Relaxed surfaces of CZr2Mg6 (P-3m1)

Miller indices refer to the conventional cell with roughly a = 3.3 Å, c = 20.3 Å. A slab's termination, or an adsorbate's site, needn't be the most stable one. Unless it was free, the lattice is the bulk crystal's, which may come from another functional.

A (0001) slab (1 C, 6 Mg and 2 Zr atoms), relaxed in r2SCAN:
9
Lattice="3.2951 0 0 -1.6475 2.8536 0 0 0 32.9251" pbc="T T F"
Mg 0 1.902 7.445
Mg 1.648 0.951 9.982
Mg 0 1.902 12.538
Zr 1.648 0.951 15.203
C 0 0 16.463
Zr 0 1.902 17.722
Mg 1.648 0.951 20.387
Mg 0 1.902 22.943
Mg 1.648 0.951 25.48
